Relaxed point defects in Ba6Ti5OS15 (C2221)

Each is one defect in a periodic cell, named by the atoms that it adds and removes. Nearby atoms may have rearranged, and its site needn't be the most stable one. Unless it was free, the lattice is the bulk crystal's, which may come from another functional.

O in place of one Ba atom (Ba23O5S60Ti20, charge -2), loosely relaxed in r2SCAN:
108
Lattice="3.3711 7.8702 0 10.1133 -7.8702 0 0 0 -23.9239" pbc="T T T"
S 8.055 -5.357 -23.794
S 4.792 2.333 -23.786
Ti 11.547 0.255 -23.697
Ba 8.106 2.22 -23.543
O 10.615 -3.07 -23.436
S 3.06 -0.401 -22.184
S 9.793 -0.326 -22.243
S 6.411 -0.246 -22.177
S 13.111 -0.243 -22.097
Ti 11.494 -2.266 -21.888
Ti 4.966 -2.022 -21.692
S 3.021 4.14 -21.421
S 6.389 -3.778 -21.261
S 6.552 4.066 -21.083
S 9.836 -3.818 -20.885
Ba 4.623 1.682 -20.125
Ba 8.107 -6.251 -19.961
Ba 8.18 -1.514 -19.68
Ba 4.743 6.329 -19.728
S 11.516 -1.484 -19.392
S 4.801 -1.415 -19.351
Ti 8.04 3.819 -19.274
Ti 11.393 -4.016 -19.203
S 1.451 1.556 -19.153
S 8.184 1.552 -19.164
S 6.851 -3.855 -17.951
S 3.497 4.003 -17.992
O 6.868 4.029 -17.835
O 10.294 -3.88 -17.7
Ti 5.472 3.796 -16.65
S 8.71 -6.34 -16.588
Ti 8.836 -4.069 -16.583
S 5.379 1.534 -16.634
S 1.923 -1.395 -16.531
S 8.673 -1.41 -16.501
Ba 11.976 -1.62 -16.271
Ba 5.254 -1.604 -16.241
Ba 1.959 1.729 -15.936
Ba 8.717 1.717 -15.892
S 6.898 4.123 -14.687
S 7.038 -3.739 -14.558
S 10.266 -3.748 -14.625
S 3.669 4.13 -14.599
Ti 5.141 5.827 -14.265
Ti 8.511 -2.047 -14.213
S 3.702 -0.273 -13.736
S 10.446 -0.28 -13.719
S 0.337 -0.233 -13.691
S 7.079 -0.228 -13.681
Ba 5.409 2.258 -12.375
Ba 8.79 -5.615 -12.345
S 2.035 2.375 -12.107
S 8.772 2.384 -12.114
Ti 2.22 -0.041 -11.984
Ti 8.966 -0.022 -11.966
S 8.752 -2.411 -11.787
S 5.39 5.446 -11.82
Ba 5.413 -2.297 -11.563
Ba 12.163 -2.306 -11.573
S 0.334 0.195 -10.222
S 3.697 0.22 -10.203
S 7.071 0.209 -10.228
S 10.442 0.231 -10.196
Ti 1.789 1.978 -9.702
Ti 8.515 2.002 -9.706
S 10.446 -4.175 -9.356
S 7.062 3.708 -9.355
S 6.923 -4.159 -9.227
S 3.553 3.71 -9.215
Ba 8.746 -1.752 -8.044
Ba 5.369 6.123 -8.019
Ba 8.649 -6.33 -7.704
Ba 5.274 1.537 -7.703
S 1.951 1.364 -7.392
S 8.682 1.367 -7.41
Ti 5.502 -3.863 -7.29
S 5.375 -1.59 -7.291
S 12.104 -1.591 -7.291
Ti 2.104 4.011 -7.299
O 6.839 -4.08 -6.057
S 10.181 -4.072 -5.996
O 3.444 3.813 -6.035
S 6.803 3.826 -5.985
S 8.186 -1.577 -4.765
Ti 4.693 4.003 -4.674
S 4.798 6.279 -4.717
Ti 8.081 -3.838 -4.641
S 11.562 1.316 -4.618
S 4.847 1.375 -4.581
Ba 1.444 1.52 -4.167
Ba 8.199 1.509 -4.246
Ba 11.456 -1.772 -3.93
Ba 4.746 -1.716 -3.935
S 6.554 -4.104 -2.877
S 3.245 3.717 -2.82
S 9.709 -4.199 -2.686
S 6.445 3.704 -2.608
Ti 8.199 -6.002 -2.32
Ti 4.975 2.005 -2.234
S 3.07 0.182 -1.794
S 6.402 0.155 -1.77
S 9.78 0.385 -1.757
S 13.065 0.098 -1.731
Ba 8.155 -2.267 -0.484
S 11.639 -2.163 -0.47
Ba 4.769 5.555 -0.319
S 4.796 -2.466 -0.146
Ti 4.501 -0.028 -0.038

O in place of one Ba atom (Ba23O5S60Ti20, charge +3, atomic moments summing to 0.7 μB), loosely relaxed in r2SCAN:
108
Lattice="3.3711 7.8702 0 10.1133 -7.8702 0 0 0 -23.9239" pbc="T T T"
Ti 4.691 -0.212 -23.87
S 7.801 -5.543 -23.845
Ti 11.786 -0.023 -23.678
S 4.742 2.38 -23.656
Ba 1.529 2.322 -23.555
Ba 7.986 2.266 -23.176
S 9.864 -0.218 -22.271
S 3.071 -0.308 -22.187
S 6.383 -0.276 -22.116
S 13.246 -0.143 -22.036
Ti 11.402 -2.155 -21.588
Ti 4.81 -2.031 -21.475
S 2.981 4.209 -21.287
S 9.823 -3.779 -21.245
S 6.374 -3.69 -21.228
S 6.494 4.172 -21.107
Ba 8.063 -6.116 -19.87
Ba 4.692 1.751 -19.935
Ba 8.156 -1.555 -19.599
Ba 4.758 6.304 -19.603
S 11.424 -1.382 -19.382
S 4.751 -1.359 -19.279
S 1.334 1.563 -19.291
S 8.073 1.558 -19.292
Ti 11.44 -4.066 -19.179
Ti 8.025 3.808 -19.162
O 10.024 -3.834 -17.992
S 6.646 -3.85 -17.87
S 3.253 4.026 -17.899
O 6.693 4.028 -17.925
S 5.262 1.585 -16.655
S 8.651 -6.288 -16.637
Ti 8.806 -4.028 -16.606
S 1.879 -1.43 -16.523
S 8.616 -1.406 -16.493
Ti 5.458 3.84 -16.526
Ba 11.957 -1.53 -16.174
Ba 5.24 -1.531 -16.148
Ba 1.951 1.681 -15.852
Ba 8.687 1.687 -15.823
S 10.239 -3.759 -14.735
S 6.888 4.105 -14.706
S 3.655 4.135 -14.595
S 7.012 -3.735 -14.538
Ti 8.482 -2.053 -14.189
Ti 5.065 5.885 -14.183
S 3.625 -0.278 -13.745
S 10.403 -0.274 -13.68
S 3.638 7.658 -13.721
S 7.048 -0.221 -13.643
Ba 5.361 2.29 -12.364
Ba 8.736 -5.602 -12.334
S 1.991 2.428 -12.137
S 8.718 2.397 -12.091
Ti 8.905 -0.033 -11.952
Ti 2.166 0.059 -11.973
S 8.737 -2.418 -11.787
S 5.333 5.476 -11.81
Ba 5.372 -2.276 -11.577
Ba 12.101 -2.265 -11.482
S 0.286 0.251 -10.31
S 3.684 0.252 -10.254
S 7.037 0.207 -10.177
S 10.346 0.281 -10.127
Ti 1.777 2.044 -9.707
Ti 8.461 2.001 -9.739
S 10.392 -4.174 -9.333
S 7.072 3.736 -9.34
S 6.969 -4.16 -9.202
S 3.527 3.65 -9.201
Ba 5.309 6.146 -8.416
Ba 8.733 -1.676 -8.022
Ba 5.21 1.475 -7.751
Ba 8.69 -6.425 -7.729
S 12.091 -1.694 -7.508
Ti 5.624 -3.862 -7.357
S 1.885 1.309 -7.441
S 8.501 1.538 -7.273
Ti 2.021 3.986 -7.3
S 5.34 -1.623 -7.234
O 6.864 -4.065 -5.985
S 10.039 -4.118 -5.994
O 3.233 3.669 -5.891
S 6.567 4.088 -5.933
S 5.551 5.776 -5.257
O 12.65 0.373 -5.094
Ti 8.154 -3.664 -4.697
S 8.033 -1.473 -4.71
Ti 4.461 3.689 -4.557
S 4.843 1.35 -4.524
S 11.428 1.005 -4.443
Ba 1.535 1.476 -4.318
Ba 8.013 1.615 -4.226
Ba 4.958 -1.735 -3.757
S 10.524 -0.093 -3.06
S 6.626 -4.282 -2.871
S 9.838 -4.157 -2.708
S 3.162 3.679 -2.677
S 6.364 3.74 -2.576
Ti 8.372 -5.727 -2.143
Ti 4.976 2.026 -2.003
S 3.197 0.223 -1.776
S 9.898 -7.498 -1.635
S 6.607 0.277 -1.624
Ba 4.752 5.573 -0.36
S 4.781 -2.491 -0.164
Ba 8.103 -2.318 -0.18
S 11.537 -2.303 -0.164

O in place of one Ba atom (Ba23O5S60Ti20, charge -1, atomic moments summing to 0.7 μB), loosely relaxed in r2SCAN:
108
Lattice="3.3711 7.8702 0 10.1133 -7.8702 0 0 0 -23.9239" pbc="T T T"
Ti 4.512 -0.015 -23.9
S 8.013 -5.353 -23.781
S 4.802 2.345 -23.78
Ti 11.569 0.25 -23.672
O 10.614 -3.092 -23.423
Ba 8.098 2.225 -23.449
S 9.796 -0.332 -22.257
S 3.055 -0.373 -22.185
S 6.397 -0.245 -22.167
S 13.137 -0.257 -22.108
Ti 11.504 -2.28 -21.871
Ti 4.966 -2.047 -21.67
S 3.047 4.144 -21.445
S 6.417 -3.77 -21.266
S 6.562 4.08 -21.092
S 9.857 -3.831 -20.876
Ba 4.644 1.697 -20.074
Ba 8.132 -6.256 -19.965
Ba 8.197 -1.527 -19.674
Ba 4.749 6.322 -19.711
S 11.532 -1.494 -19.414
S 4.794 -1.409 -19.358
Ti 8.068 3.81 -19.256
Ti 11.398 -4.031 -19.178
S 8.172 1.546 -19.211
S 1.457 1.546 -19.135
S 6.834 -3.865 -17.963
S 3.498 4.001 -17.996
O 6.872 4.025 -17.846
O 10.296 -3.878 -17.694
S 5.379 1.538 -16.651
S 8.696 -6.335 -16.607
Ti 8.838 -4.069 -16.57
Ti 5.478 3.797 -16.649
S 1.921 -1.4 -16.539
S 8.666 -1.415 -16.518
Ba 11.978 -1.624 -16.28
Ba 5.253 -1.598 -16.25
Ba 1.959 1.725 -15.941
Ba 8.713 1.715 -15.905
S 6.898 4.119 -14.698
S 7.04 -3.737 -14.572
S 10.265 -3.749 -14.635
S 3.668 4.125 -14.609
Ti 5.135 5.824 -14.267
Ti 8.507 -2.035 -14.22
S 3.697 -0.272 -13.75
S 10.436 -0.278 -13.734
S 0.336 -0.234 -13.705
S 7.076 -0.224 -13.696
Ba 8.783 -5.61 -12.361
Ba 5.401 2.264 -12.377
S 2.023 2.373 -12.11
S 8.764 2.385 -12.114
Ti 2.217 -0.039 -12.001
Ti 8.965 -0.022 -11.97
S 8.746 -2.407 -11.794
S 5.387 5.449 -11.828
Ba 5.403 -2.292 -11.582
Ba 12.151 -2.308 -11.598
S 0.322 0.188 -10.225
S 3.683 0.225 -10.205
S 7.063 0.208 -10.23
S 10.437 0.238 -10.198
Ti 1.768 1.959 -9.709
Ti 8.505 1.993 -9.711
S 10.442 -4.175 -9.348
S 7.062 3.71 -9.348
S 6.917 -4.154 -9.224
S 3.545 3.714 -9.221
Ba 8.742 -1.74 -8.066
Ba 5.363 6.126 -8.038
Ba 8.641 -6.326 -7.696
Ba 5.266 1.532 -7.705
S 1.945 1.366 -7.386
S 8.68 1.37 -7.398
Ti 5.508 -3.87 -7.307
S 5.363 -1.6 -7.272
S 12.094 -1.593 -7.274
Ti 2.113 4.01 -7.326
O 6.836 -4.079 -6.05
S 10.171 -4.061 -5.986
O 3.445 3.812 -6.044
S 6.795 3.817 -5.976
S 8.171 -1.572 -4.756
Ti 8.109 -3.825 -4.682
Ti 4.709 3.999 -4.707
S 4.793 6.274 -4.701
S 11.582 1.345 -4.575
S 4.833 1.374 -4.56
Ba 1.444 1.519 -4.178
Ba 8.202 1.505 -4.241
Ba 11.483 -1.777 -3.972
Ba 4.753 -1.74 -3.979
S 6.567 -4.104 -2.857
S 3.248 3.726 -2.822
S 9.725 -4.174 -2.661
S 6.472 3.691 -2.596
Ti 8.179 -5.874 -2.286
Ti 4.944 2.065 -2.225
S 3.107 0.148 -1.811
S 6.391 0.15 -1.781
S 9.837 0.295 -1.776
S 13.047 0.115 -1.736
S 11.613 -2.189 -0.457
Ba 8.131 -2.263 -0.425
Ba 4.769 5.535 -0.299
S 4.781 -2.457 -0.134

O in place of one Ti atom (Ba24O5S60Ti19, charge +2), loosely relaxed in r2SCAN:
108
Lattice="3.3711 7.8702 0 10.1133 -7.8702 0 0 0 -23.9239" pbc="T T T"
S 8.239 -5.483 -23.777
S 11.506 -2.403 -23.778
S 4.843 2.332 -23.818
Ba 8.237 2.267 -23.536
S 6.635 -0.316 -22.267
S 3.243 -0.207 -22.185
S 9.997 -0.148 -22.053
S 13.406 0.007 -22.083
Ti 5.085 -1.969 -21.663
Ti 11.797 -1.443 -21.449
S 3.281 4.192 -21.395
S 6.626 4.216 -21.326
S 11.413 -3.992 -21.222
S 6.533 -3.716 -21.207
Ba 5.146 1.666 -20.259
Ba 8.219 -5.892 -19.687
O 11.23 -4.875 -19.67
Ba 5.033 6.355 -19.681
Ba 8.316 -1.533 -19.566
S 4.866 -1.363 -19.367
S 8.186 1.603 -19.282
Ti 7.992 3.863 -19.273
S 11.655 -1.117 -19.234
S 2.407 2.5 -18.778
O 9.197 -3.718 -18.303
O 6.459 4.049 -18.206
S 3.148 4.241 -17.92
S 6.281 -3.825 -17.65
S 4.881 1.628 -16.925
Ti 5.308 3.849 -16.785
Ti 8.506 -3.889 -16.74
S 4.974 6.407 -16.575
S 8.574 -6.226 -16.522
S 8.441 -1.343 -16.442
Ba 5.139 -1.401 -16.128
Ba 11.831 -1.434 -16.106
Ba 8.665 1.714 -15.738
Ba 1.712 1.686 -15.549
S 6.717 4.087 -14.907
S 10.078 -3.681 -14.798
S 3.475 4.108 -14.49
S 6.791 -3.64 -14.373
Ti 4.982 5.718 -14.178
Ti 8.395 -2.104 -14.115
S 3.534 -0.282 -13.757
S 10.314 -0.219 -13.687
S 6.953 -0.177 -13.605
S 3.56 7.558 -13.602
Ba 8.643 -5.594 -12.317
Ba 5.291 2.234 -12.27
S 1.886 2.348 -12.121
S 8.619 2.429 -12.063
Ti 2.103 -0.056 -11.977
Ti 8.811 0.061 -12.003
S 5.352 5.394 -11.825
S 8.696 -2.383 -11.748
Ba 5.356 -2.285 -11.501
Ba 12.033 -2.305 -11.523
S 0.26 0.138 -10.185
S 3.606 0.225 -10.216
S 10.343 0.299 -10.201
S 6.996 0.197 -10.128
Ti 1.692 1.925 -9.716
Ti 8.476 1.932 -9.65
S 10.396 -4.205 -9.325
S 7.064 3.712 -9.264
S 6.903 -4.148 -9.194
S 3.517 3.685 -9.249
Ba 8.722 -1.737 -8.055
Ba 5.337 6.115 -8.033
Ba 8.602 -6.375 -7.71
Ba 5.239 1.529 -7.699
S 1.917 1.359 -7.401
Ti 2.133 3.971 -7.362
Ti 5.478 -3.846 -7.345
S 12.065 -1.636 -7.288
S 8.674 1.37 -7.345
S 5.345 -1.589 -7.246
O 6.801 -4.068 -6.007
S 10.13 -4.081 -6.001
O 3.418 3.777 -6.027
S 6.764 3.821 -5.971
Ti 8.125 -3.878 -4.772
Ti 4.73 3.998 -4.731
S 4.772 6.259 -4.696
S 8.207 -1.62 -4.618
S 4.871 1.372 -4.563
S 11.625 1.347 -4.533
Ba 1.541 1.497 -4.321
Ba 8.249 1.514 -4.263
Ba 11.571 -1.788 -4.025
Ba 4.836 -1.745 -4.006
S 6.639 -4.162 -2.771
S 3.261 3.692 -2.754
S 9.924 -4.206 -2.592
S 6.515 3.739 -2.642
Ti 8.305 -5.753 -2.308
Ti 5.054 2.07 -2.282
S 3.156 0.117 -1.84
S 13.192 0.096 -1.76
S 6.499 0.208 -1.791
S 9.87 0.23 -1.73
Ba 8.157 -2.264 -0.543
Ba 4.82 5.548 -0.409
S 4.85 -2.453 -0.166
Ti 11.485 0.006 -0.154
Ti 4.684 -0.094 -0.133
Ba 1.52 2.199 -0.1

O in place of one Ti atom (Ba24O5S60Ti19, charge +4), relaxed in r2SCAN:
108
Lattice="3.3711 7.8702 0 10.1133 -7.8702 0 0 0 -23.9239" pbc="T T T"
S 4.807 2.36 -23.883
S 8.038 -5.219 -23.755
Ba 8.022 2.372 -23.637
Ti 11.316 0.385 -23.534
Ba 1.564 2.475 -23.426
S 12.493 -1.718 -23.306
O 11.78 -2.868 -22.633
S 3.081 -0.295 -22.257
S 9.574 -0.127 -22.303
S 6.429 -0.233 -22.163
S 13.141 -0.073 -22.127
Ti 4.854 -1.833 -21.645
S 4.43 4.33 -21.466
S 6.503 4.086 -21.354
S 6.057 -3.833 -21.224
S 9.891 -4.346 -20.888
Ba 5.084 1.659 -19.901
Ba 11.129 1.587 -19.786
Ba 8.195 -1.718 -19.703
Ba 4.834 6.6 -19.584
S 11.563 -1.454 -19.288
S 4.715 -1.404 -19.332
Ti 11.134 -3.695 -19.137
S 8.079 1.498 -19.082
Ti 8.06 3.796 -19.132
S 2.2 2.065 -18.724
S 3.179 3.771 -17.996
O 6.582 4.016 -18.012
S 6.592 -3.862 -17.831
O 9.934 -3.703 -17.801
S 8.649 -6.327 -16.608
S 5.221 1.579 -16.579
Ti 5.445 3.828 -16.557
S 8.503 -1.41 -16.495
S 4.986 6.319 -16.549
Ti 8.707 -4.074 -16.432
Ba 5.174 -1.52 -16.175
Ba 11.836 -1.588 -16.122
Ba 8.617 1.669 -15.76
Ba 1.844 1.623 -15.563
S 6.839 4.13 -14.723
S 10.164 -3.769 -14.621
S 6.96 -3.735 -14.543
S 3.578 4.059 -14.538
Ti 8.396 -1.973 -14.205
Ti 4.984 5.766 -14.117
S 3.538 -0.365 -13.747
S 10.297 -0.299 -13.716
S 6.932 -0.245 -13.638
S 3.556 7.566 -13.616
Ba 5.301 2.221 -12.355
Ba 8.643 -5.612 -12.319
S 1.93 2.336 -12.135
S 8.65 2.363 -12.132
Ti 2.112 -0.057 -11.937
Ti 8.848 -0.07 -11.918
S 8.659 -2.42 -11.768
S 5.294 5.393 -11.778
Ba 5.328 -2.317 -11.578
Ba 12.042 -2.317 -11.531
S 0.268 0.175 -10.209
S 3.628 0.213 -10.224
S 6.996 0.213 -10.202
S 10.367 0.266 -10.212
Ti 8.467 1.992 -9.757
Ti 1.712 1.961 -9.741
S 10.402 -4.184 -9.358
S 6.896 -4.142 -9.263
S 3.545 3.683 -9.269
S 7.051 3.734 -9.335
Ba 8.697 -1.707 -8.122
Ba 5.34 6.16 -8.092
Ba 8.606 -6.344 -7.751
Ba 5.27 1.519 -7.763
S 12.068 -1.61 -7.463
Ti 5.45 -3.836 -7.442
S 1.935 1.399 -7.42
S 8.673 1.399 -7.418
Ti 2.144 3.986 -7.43
S 5.314 -1.586 -7.314
O 6.769 -4.018 -6.068
S 10.11 -4.033 -6.069
S 6.724 3.84 -6.047
O 3.345 3.876 -5.985
Ti 8.092 -3.838 -4.874
Ti 4.751 4.076 -4.784
S 4.807 6.338 -4.687
S 8.24 -1.581 -4.627
S 4.826 1.391 -4.623
S 8.316 -6.356 -4.522
Ba 8.296 1.548 -4.358
Ba 11.637 -1.865 -4.346
Ba 1.553 1.614 -4.334
Ba 4.819 -1.707 -4.052
S 6.68 -4.089 -2.812
S 3.315 3.799 -2.764
S 6.58 3.657 -2.737
Ti 4.955 2.092 -2.398
Ti 8.367 -5.555 -2.263
S 10.115 -4.174 -2.327
S 10.58 -0.12 -1.848
S 12.672 0.061 -1.792
S 6.533 0.238 -1.821
S 3.053 0.275 -1.812
Ba 5.186 5.494 -0.595
Ba 8.084 -2.145 -0.467
S 4.931 -2.369 -0.208
Ti 4.699 0.022 -0.164

O in place of one Ti atom (Ba24O5S60Ti19, charge -2), loosely relaxed in r2SCAN:
108
Lattice="3.3711 7.8702 0 10.1133 -7.8702 0 0 0 -23.9239" pbc="T T T"
S 8.051 -5.315 -23.874
Ti 11.437 -0.029 -23.651
S 4.624 2.399 -23.747
Ba 8.107 2.299 -23.49
S 9.919 -7.677 -22.316
S 3.104 -0.313 -22.107
S 6.433 -0.216 -22.131
S 9.775 -0.07 -22.136
O 3.293 4.942 -21.728
Ti 5.018 -1.957 -21.604
S 10.424 -3.826 -21.352
S 2.396 3.765 -21.328
S 6.479 -3.735 -21.202
S 6.549 4.081 -21.112
Ba 8.248 -6.256 -19.978
Ba 4.754 1.635 -19.908
Ba 4.65 6.399 -19.788
Ba 8.424 -1.6 -19.679
S 4.788 -1.425 -19.305
Ti 8.018 3.787 -19.278
S 11.601 -1.481 -19.159
S 8.154 1.522 -19.171
Ti 11.412 -3.906 -19.11
S 1.451 1.607 -19.01
O 9.778 -3.829 -18.177
S 6.642 -3.849 -17.863
S 3.431 4.01 -17.939
O 6.733 3.988 -17.926
Ti 8.708 -4.032 -16.699
S 8.682 -6.291 -16.581
S 5.36 1.553 -16.572
Ti 5.457 3.837 -16.633
S 1.951 -1.407 -16.519
S 8.648 -1.388 -16.507
Ba 5.281 -1.546 -16.19
Ba 12.069 -1.505 -16.131
Ba 8.712 1.708 -15.873
Ba 2.03 1.696 -15.819
S 10.266 -3.747 -14.819
S 6.915 4.123 -14.71
S 7.03 -3.721 -14.517
S 3.685 4.16 -14.535
Ti 8.54 -2.054 -14.225
Ti 5.18 5.853 -14.223
S 3.708 -0.281 -13.691
S 10.447 -0.265 -13.695
S 0.358 -0.221 -13.683
S 7.095 -0.236 -13.662
Ba 8.801 -5.616 -12.412
Ba 5.42 2.26 -12.376
S 2.032 2.397 -12.117
S 8.765 2.379 -12.104
Ti 2.219 -0.028 -11.907
Ti 8.96 -0.028 -11.936
S 8.808 -2.438 -11.815
S 5.406 5.453 -11.792
Ba 5.429 -2.298 -11.584
Ba 12.175 -2.275 -11.544
S 0.337 0.226 -10.248
S 7.073 0.188 -10.222
S 3.712 0.253 -10.187
S 10.432 0.251 -10.173
Ti 8.485 2.02 -9.701
Ti 1.788 2.063 -9.706
S 10.414 -4.133 -9.369
S 7.012 3.707 -9.377
S 6.878 -4.115 -9.227
S 3.528 3.729 -9.214
Ba 8.698 -1.713 -7.998
Ba 5.335 6.147 -8.048
Ba 8.611 -6.281 -7.707
Ba 5.24 1.563 -7.68
S 1.91 1.378 -7.423
S 8.635 1.416 -7.399
Ti 5.456 -3.828 -7.3
S 5.274 -1.552 -7.302
S 12.116 -1.543 -7.324
Ti 2.028 4.071 -7.29
O 6.781 -3.995 -6.08
S 10.144 -3.987 -6.045
O 3.375 3.824 -6.019
S 6.731 3.854 -5.974
S 8.127 -1.528 -4.769
Ti 4.636 4.026 -4.694
S 4.729 6.299 -4.715
Ti 7.977 -3.814 -4.599
S 11.438 1.44 -4.65
S 4.794 1.419 -4.537
Ba 1.38 1.575 -4.3
Ba 8.151 1.552 -4.223
Ba 4.679 -1.664 -3.954
Ba 11.404 -1.668 -3.81
S 6.462 -4.001 -2.871
S 9.67 -4.123 -2.758
S 3.155 3.72 -2.793
S 6.378 3.777 -2.559
Ti 8.164 -5.965 -2.222
Ti 4.919 2.112 -2.191
S 9.755 -7.573 -1.886
S 2.994 0.174 -1.757
S 6.347 0.249 -1.697
S 9.752 0.408 -1.749
Ba 8.167 -2.174 -0.524
S 11.443 -2.232 -0.417
Ba 4.521 5.674 -0.211
S 4.772 -2.42 -0.092
Ba 1.232 2.416 -0.127
Ti 4.491 -0.07 -0.04

O in place of one Ti atom (Ba24O5S60Ti19, charge -4), loosely relaxed in r2SCAN:
108
Lattice="3.3711 7.8702 0 10.1133 -7.8702 0 0 0 -23.9239" pbc="T T T"
S 7.98 -5.314 -23.888
Ti 4.457 -0.015 -23.887
S 4.685 2.402 -23.781
Ti 11.364 -0.039 -23.672
Ba 8.033 2.295 -23.563
Ba 1.22 2.502 -23.563
S 13.159 0.147 -22.292
S 6.344 -0.233 -22.164
S 9.659 -0.051 -22.199
S 3.021 -0.314 -22.137
O 3.605 4.929 -21.876
Ti 4.91 -2.065 -21.64
S 6.349 -3.78 -21.274
S 9.689 -3.883 -21.156
S 2.958 3.636 -21.156
S 6.531 4.082 -20.997
Ba 11.462 1.557 -19.989
Ba 4.558 6.353 -19.863
Ba 4.828 1.597 -19.826
Ba 8.243 -1.544 -19.743
Ti 11.256 -3.902 -19.558
S 4.819 -1.45 -19.312
S 11.534 -1.541 -19.312
S 1.527 1.619 -19.253
Ti 8.065 3.81 -19.201
S 8.186 1.528 -19.117
S 6.84 -3.856 -17.958
O 10.192 -3.909 -17.864
S 3.602 3.995 -17.873
O 6.932 4.004 -17.746
Ti 8.879 -4.072 -16.684
S 8.703 -6.356 -16.585
Ti 5.483 3.82 -16.593
S 1.971 -1.374 -16.512
S 8.678 -1.42 -16.504
S 5.447 1.53 -16.47
Ba 12.018 -1.628 -16.264
Ba 5.283 -1.6 -16.225
Ba 1.984 1.776 -16.068
Ba 8.732 1.729 -15.879
S 10.288 -3.767 -14.688
S 6.951 4.195 -14.58
S 7.031 -3.73 -14.513
S 3.701 4.173 -14.536
Ti 5.195 5.866 -14.252
Ti 8.543 -2.081 -14.234
S 10.472 -0.292 -13.703
S 0.371 -0.184 -13.698
S 3.724 -0.218 -13.707
S 7.113 -0.244 -13.668
Ba 8.805 -5.622 -12.399
Ba 5.414 2.289 -12.393
S 2.027 2.432 -12.092
S 8.777 2.363 -12.113
Ti 8.969 -0.056 -11.969
Ti 2.216 0.008 -11.983
S 8.792 -2.437 -11.792
S 5.386 5.511 -11.77
Ba 5.397 -2.304 -11.627
Ba 12.189 -2.271 -11.56
S 7.052 0.191 -10.235
S 10.419 0.239 -10.174
S 0.31 0.263 -10.228
S 3.688 0.287 -10.193
Ti 1.783 2.033 -9.693
Ti 8.473 1.999 -9.724
S 7.014 3.706 -9.398
S 10.439 -4.111 -9.341
S 6.872 -4.115 -9.248
S 3.531 3.761 -9.196
Ba 8.7 -1.719 -8.014
Ba 5.341 6.162 -8.049
Ba 8.609 -6.253 -7.7
Ba 5.234 1.581 -7.697
S 1.921 1.389 -7.395
S 8.634 1.412 -7.415
Ti 5.454 -3.824 -7.315
S 5.283 -1.545 -7.313
S 12.12 -1.513 -7.292
Ti 2.037 4.097 -7.286
O 6.79 -4.005 -6.107
S 10.156 -3.97 -6.025
O 3.389 3.852 -6.019
S 6.741 3.865 -5.991
S 8.114 -1.517 -4.812
S 11.457 1.448 -4.651
Ti 4.625 4.044 -4.667
S 4.751 6.323 -4.713
Ti 7.97 -3.8 -4.602
S 4.775 1.418 -4.579
Ba 1.365 1.6 -4.243
Ba 8.158 1.557 -4.244
Ba 4.652 -1.653 -3.935
Ba 11.396 -1.642 -3.775
S 6.445 -3.985 -2.895
S 3.16 3.751 -2.807
S 9.641 -4.09 -2.75
S 6.369 3.744 -2.594
Ti 8.189 -5.935 -2.204
Ti 4.92 2.034 -2.22
S 9.769 -7.521 -1.815
S 9.741 0.414 -1.796
S 6.34 0.201 -1.749
S 2.995 0.281 -1.743
Ba 8.145 -2.18 -0.405
S 11.388 -2.244 -0.415
Ba 4.498 5.676 -0.249
S 4.705 -2.418 -0.117
